Relaxed crystal structures

PbB2O3F2 (P31m), relaxed in r2SCAN:
{"group": "P31m", "cell": {"a": 4.527, "c": 4.716}, "sites": [["Pb", "1a", 0, 0, 0], ["B", "2b", "1/3", "2/3", 0.4364], ["O", "3c", 0.3998, 0, 0.3381], ["F", "2b", "1/3", "2/3", 0.7451]]}
